Relaxed structures: Pm-3m RuAl(100) on I4/mcm Hf2Ge(211)

10 cells of RuAl(100) on 2 of Hf2Ge(211), with [011] along [01-1]; the film is strained by +1.1% and −1.3% in the plane and +0.3% along its normal. The learned potential PET-MAD placed the film on the substrate, for up to three pairs of terminations. DFT then relaxed up to 6 Å on each side of the interface, with the rest of the substrate held and the rest of the film rigid, and the same atoms of each slab alone.

The interface (40 Al, 20 Ge, 40 Hf and 40 Ru atoms), relaxed in r2SCAN+rVV10:
140
Lattice="-1.4598 8.2919 0 -10.683 0 0 0 0 38.4" pbc="T T F"
Ge -6.037 1.463 7.582
Ge -0.696 1.463 7.582
Hf -8.828 5.146 8.076
Hf -3.487 5.146 8.076
Hf -11.607 7.273 8.339
Hf -6.266 7.273 8.339
Hf -8.806 1.94 8.447
Hf -3.464 1.94 8.447
Hf -6.259 3.979 8.768
Hf -0.918 3.979 8.768
Ge -8.896 7.856 8.802
Ge -3.554 7.856 8.802
Ge -10.21 5.925 10.295
Ge -4.869 5.925 10.295
Hf -6.027 1.394 10.502
Hf -0.685 1.394 10.502
Hf -8.824 3.535 10.828
Hf -3.482 3.535 10.828
Hf -7.547 6.423 10.964
Hf -2.205 6.423 10.964
Hf -8.848 0.246 11.263
Hf -3.507 0.246 11.263
Ge -6.154 4.028 11.565
Ge -0.813 4.028 11.565
Ge -7.448 2.13 12.831
Ge -2.107 2.13 12.831
Hf -10.081 5.916 13.075
Hf -4.739 5.916 13.075
Hf -7.531 8.032 13.384
Hf -2.19 8.032 13.384
Hf -10.119 2.624 13.562
Hf -4.777 2.624 13.562
Hf -7.569 4.74 13.871
Hf -2.228 4.74 13.871
Ge -8.742 0.235 14.115
Ge -3.401 0.235 14.115
Ge -11.487 6.612 15.407
Ge -6.173 6.657 15.447
Hf -7.262 2.089 15.536
Hf -1.954 2.119 15.616
Hf -4.837 4.303 15.84
Hf -10.132 4.226 15.993
Hf -3.466 7.157 16.079
Hf -8.844 7.093 16.161
Hf -4.817 0.907 16.446
Hf -10.143 0.859 16.492
Ge -2.161 4.787 16.599
Ge -7.399 4.73 16.661
Ge -3.597 2.92 17.72
Ge -8.535 2.638 17.753
Hf -11.328 6.477 18.342
Hf -6.403 6.845 18.546
Hf -1.49 0.046 18.796
Hf -7.62 0.323 18.892
Hf -6.054 3.159 18.858
Hf -1.35 3.604 18.901
Hf -3.85 5.431 18.913
Hf -8.796 4.942 19.043
Ge -3.885 1.098 19.294
Ge -10.152 1.875 19.404
Ru -8.094 2.562 20.527
Ru -3.87 3.298 20.512
Ru -6.359 5.069 20.546
Ru -5.746 0.816 20.637
Ru -2.114 5.864 20.592
Ru -4.684 7.448 20.633
Ru -11.262 8.172 20.574
Ru -8.829 6.741 20.684
Ru -1.578 1.667 20.753
Ru -10.507 4.161 20.781
Al -6.006 2.952 22.068
Al -4.279 5.379 22.093
Al -7.772 0.478 22.168
Al -3.643 1.24 22.211
Al -10.118 2.043 22.206
Al -1.924 3.777 22.202
Al -8.392 4.603 22.154
Al -10.854 6.239 22.244
Al -6.737 7.072 22.163
Al -2.614 7.867 22.168
Ru -5.687 0.855 23.628
Ru -8.066 2.528 23.612
Ru -3.975 3.337 23.605
Ru -6.36 4.996 23.616
Ru -4.671 7.453 23.633
Ru -9.784 0.006 23.65
Ru -1.525 1.669 23.653
Ru -10.503 4.149 23.67
Ru -2.267 5.824 23.664
Ru -8.791 6.654 23.654
Al -7.721 0.44 25.138
Al -3.602 1.259 25.122
Al -10.13 2.084 25.14
Al -6.018 2.923 25.134
Al -1.903 3.74 25.137
Al -8.431 4.581 25.137
Al -4.322 5.394 25.146
Al -10.867 6.234 25.143
Al -6.736 7.071 25.133
Al -2.621 7.901 25.147
Ru -9.778 0.018 26.629
Ru -5.651 0.847 26.629
Ru -1.523 1.676 26.629
Ru -8.079 2.505 26.629
Ru -3.952 3.334 26.629
Ru -10.508 4.164 26.629
Ru -6.38 4.993 26.629
Ru -2.253 5.822 26.629
Ru -8.809 6.651 26.629
Ru -4.682 7.48 26.629
Al -7.714 0.432 28.079
Al -3.587 1.261 28.079
Al -10.142 2.091 28.079
Al -6.015 2.92 28.079
Al -1.888 3.749 28.079
Al -8.444 4.578 28.079
Al -4.316 5.407 28.079
Al -10.872 6.236 28.079
Al -6.745 7.066 28.079
Al -2.618 7.895 28.079
Ru -9.778 0.016 29.636
Ru -5.651 0.845 29.636
Ru -1.523 1.674 29.636
Ru -8.079 2.503 29.636
Ru -3.952 3.333 29.636
Ru -10.508 4.162 29.636
Ru -6.38 4.991 29.636
Ru -2.253 5.82 29.636
Ru -8.809 6.649 29.636
Ru -4.682 7.478 29.636
Al -7.713 0.434 30.903
Al -3.586 1.263 30.903
Al -10.142 2.092 30.903
Al -6.015 2.921 30.903
Al -1.887 3.751 30.903
Al -8.443 4.58 30.903
Al -4.316 5.409 30.903
Al -10.872 6.238 30.903
Al -6.744 7.067 30.903
Al -2.617 7.896 30.903

The strained slab of Pm-3m RuAl(100) alone (40 Al and 40 Ru atoms), relaxed in r2SCAN+rVV10:
80
Lattice="-1.4598 8.2919 0 -10.683 0 0 0 0 24" pbc="T T F"
Ru -5.534 0.58 6.947
Ru -1.649 1.937 6.945
Ru -8.124 2.771 6.936
Ru -10.46 3.891 6.936
Ru -6.256 4.722 6.944
Ru -2.353 6.079 6.945
Ru -8.846 6.924 6.935
Ru -11.18 8.039 6.934
Ru -3.944 3.33 6.965
Ru -4.674 7.489 6.962
Al -7.715 0.559 8.383
Al -3.586 1.257 8.425
Al -10.137 1.961 8.38
Al -5.984 2.782 8.402
Al -1.909 3.882 8.404
Al -8.442 4.703 8.379
Al -4.308 5.41 8.416
Al -10.863 6.109 8.382
Al -6.707 6.928 8.4
Al -2.64 8.023 8.401
Ru -5.636 0.787 9.844
Ru -1.53 1.73 9.841
Ru -8.087 2.546 9.829
Ru -10.49 4.119 9.829
Ru -6.362 4.933 9.841
Ru -2.258 5.877 9.845
Ru -8.814 6.692 9.827
Ru -11.221 8.266 9.829
Ru -3.947 3.334 9.852
Ru -4.676 7.478 9.855
Al -7.714 0.451 11.333
Al -3.582 1.26 11.344
Al -10.134 2.068 11.333
Al -6.012 2.888 11.338
Al -1.881 3.776 11.338
Al -8.442 4.598 11.332
Al -4.312 5.405 11.344
Al -10.861 6.214 11.332
Al -6.742 7.033 11.338
Al -2.611 7.923 11.338
Ru -9.772 0.016 12.809
Ru -5.645 0.845 12.809
Ru -1.518 1.674 12.809
Ru -8.074 2.503 12.809
Ru -3.947 3.332 12.809
Ru -10.502 4.162 12.809
Ru -6.375 4.991 12.809
Ru -2.248 5.82 12.809
Ru -8.804 6.649 12.809
Ru -4.676 7.478 12.809
Al -7.708 0.43 14.259
Al -3.581 1.259 14.259
Al -10.137 2.088 14.259
Al -6.01 2.918 14.259
Al -1.882 3.747 14.259
Al -8.438 4.576 14.259
Al -4.311 5.405 14.259
Al -10.867 6.234 14.259
Al -6.739 7.064 14.259
Al -2.612 7.893 14.259
Ru -9.772 0.014 15.816
Ru -5.645 0.843 15.816
Ru -1.518 1.672 15.816
Ru -8.074 2.501 15.816
Ru -3.946 3.33 15.816
Ru -10.502 4.16 15.816
Ru -6.375 4.989 15.816
Ru -2.248 5.818 15.816
Ru -8.804 6.647 15.816
Ru -4.676 7.476 15.816
Al -7.708 0.432 17.083
Al -3.581 1.261 17.083
Al -10.136 2.09 17.083
Al -6.009 2.919 17.083
Al -1.882 3.748 17.083
Al -8.438 4.578 17.083
Al -4.31 5.407 17.083
Al -10.866 6.236 17.083
Al -6.739 7.065 17.083
Al -2.612 7.894 17.083
